Relaxed structures: Fm-3m NaCl(110) on Cmce BaSiN2(010)

2 cells of NaCl(110) on 1 of BaSiN2(010), with [001] along [100]; the film is strained by +0.9% and −3.5% in the plane and +1.8% along its normal. The learned potential PET-MAD placed the film on the substrate, for up to three pairs of terminations. DFT then relaxed up to 6 Å on each side of the interface, with the rest of the substrate held and the rest of the film rigid, and the same atoms of each slab alone.

The interface (16 Ba, 20 Cl, 32 N, 20 Na and 16 Si atoms), relaxed in r2SCAN+rVV10:
104
Lattice="5.5994 0 0 0 7.5741 0 0 0 56" pbc="T T F"
Ba 2.805 0.371 7.364
Ba 0.004 3.434 7.358
N 0 0.67 8.072
N 2.801 3.132 8.074
N 1.401 5.685 8.16
N 4.201 5.688 8.156
Si 2.802 4.818 8.638
Si 0.002 6.558 8.638
Si 0.003 1.087 9.798
Si 2.803 2.716 9.8
N 1.403 1.901 10.362
N 4.201 1.9 10.363
N 2.803 4.391 10.371
N 0.002 6.987 10.369
Ba 0.001 4.317 11.094
Ba 2.803 7.06 11.091
Ba 0 0.492 13.04
Ba 2.8 3.295 13.04
N 2.8 0.611 13.756
N 0 3.176 13.756
N 1.4 5.681 13.806
N 4.2 5.681 13.806
Si 0 4.85 14.351
Si 2.8 6.511 14.351
Si 2.8 1.063 15.471
Si 0 2.724 15.471
N 1.4 1.893 16.016
N 4.2 1.893 16.016
N 0 4.398 16.066
N 2.8 6.963 16.066
Ba 2.8 4.279 16.782
Ba 0 7.082 16.782
Ba 2.8 0.492 18.726
Ba 0 3.295 18.726
N 0 0.611 19.442
N 2.8 3.176 19.442
N 1.4 5.681 19.491
N 4.2 5.681 19.491
Si 2.8 4.85 20.036
Si 0 6.511 20.036
Si 0 1.063 21.157
Si 2.8 2.724 21.157
N 1.4 1.893 21.702
N 4.2 1.893 21.702
N 2.8 4.398 21.751
N 0 6.963 21.751
Ba 0 4.279 22.467
Ba 2.8 7.082 22.467
Ba 5.573 0.508 24.405
Ba 2.824 3.268 24.402
N 2.714 0.596 25.144
N 0.081 3.177 25.146
N 1.399 5.672 25.102
N 4.198 5.674 25.227
Si 0.034 4.85 25.715
Si 2.762 6.498 25.713
Si 2.754 1.027 26.877
Si 0.039 2.745 26.879
N 4.196 1.887 27.21
N 0.047 4.426 27.44
N 2.748 6.92 27.438
N 1.396 1.884 27.516
Ba 2.975 4.176 28.068
Ba 5.411 7.171 28.077
Na 1.411 1.864 30.177
Cl 4.205 1.858 30.608
Cl 4.181 5.649 30.731
Na 1.375 5.641 30.868
Cl 1.366 0.04 32.554
Na 4.161 0.043 32.594
Cl 1.419 3.674 32.556
Na 4.221 3.675 32.593
Na 1.391 1.856 34.61
Cl 4.191 1.858 34.645
Na 1.393 5.644 34.574
Cl 4.193 5.644 34.588
Cl 1.392 3.751 36.604
Na 4.191 3.751 36.604
Cl 1.392 7.538 36.604
Na 4.191 7.538 36.604
Na 1.392 1.857 38.603
Cl 4.191 1.857 38.603
Na 1.392 5.644 38.603
Cl 4.191 5.644 38.603
Cl 1.392 3.751 40.601
Na 4.191 3.751 40.601
Cl 1.392 7.538 40.601
Na 4.191 7.538 40.601
Na 1.392 1.857 42.6
Cl 4.191 1.857 42.6
Na 1.392 5.644 42.6
Cl 4.191 5.644 42.6
Cl 1.391 3.75 44.616
Na 4.188 3.751 44.568
Cl 1.391 7.537 44.616
Na 4.188 7.538 44.568
Cl 4.193 1.858 46.571
Cl 4.193 5.645 46.571
Na 1.397 1.86 46.662
Na 1.397 5.647 46.662
Na 4.193 3.748 48.432
Na 4.193 7.535 48.432
Cl 1.395 3.751 48.626
Cl 1.395 7.538 48.626

The strained slab of Fm-3m NaCl(110) alone (20 Cl and 20 Na atoms), relaxed in r2SCAN+rVV10:
40
Lattice="5.5994 0 0 0 7.5741 0 0 0 32" pbc="T T F"
Cl 4.192 1.853 6.977
Cl 4.192 5.64 6.977
Na 1.39 1.853 7.168
Na 1.39 5.64 7.168
Na 4.192 3.748 8.94
Na 4.192 7.535 8.94
Cl 1.391 3.749 9.031
Cl 1.391 7.536 9.031
Na 1.392 1.856 11.031
Cl 4.191 1.853 10.987
Na 1.392 5.643 11.031
Cl 4.191 5.64 10.987
Cl 1.393 3.748 13.002
Na 4.192 3.748 13.002
Cl 1.393 7.535 13.002
Na 4.192 7.535 13.002
Na 1.393 1.855 15
Cl 4.192 1.855 15
Na 1.393 5.641 15
Cl 4.192 5.641 15
Cl 1.393 3.748 16.998
Na 4.192 3.748 16.998
Cl 1.393 7.535 16.998
Na 4.192 7.535 16.998
Na 1.393 1.855 18.997
Cl 4.192 1.855 18.997
Na 1.393 5.641 18.997
Cl 4.192 5.641 18.997
Cl 1.393 3.747 21.014
Na 4.189 3.749 20.965
Cl 1.393 7.534 21.014
Na 4.189 7.536 20.965
Cl 4.194 1.855 22.968
Cl 4.194 5.642 22.968
Na 1.398 1.857 23.059
Na 1.398 5.644 23.059
Na 4.194 3.746 24.829
Na 4.194 7.533 24.829
Cl 1.396 3.748 25.023
Cl 1.396 7.535 25.023
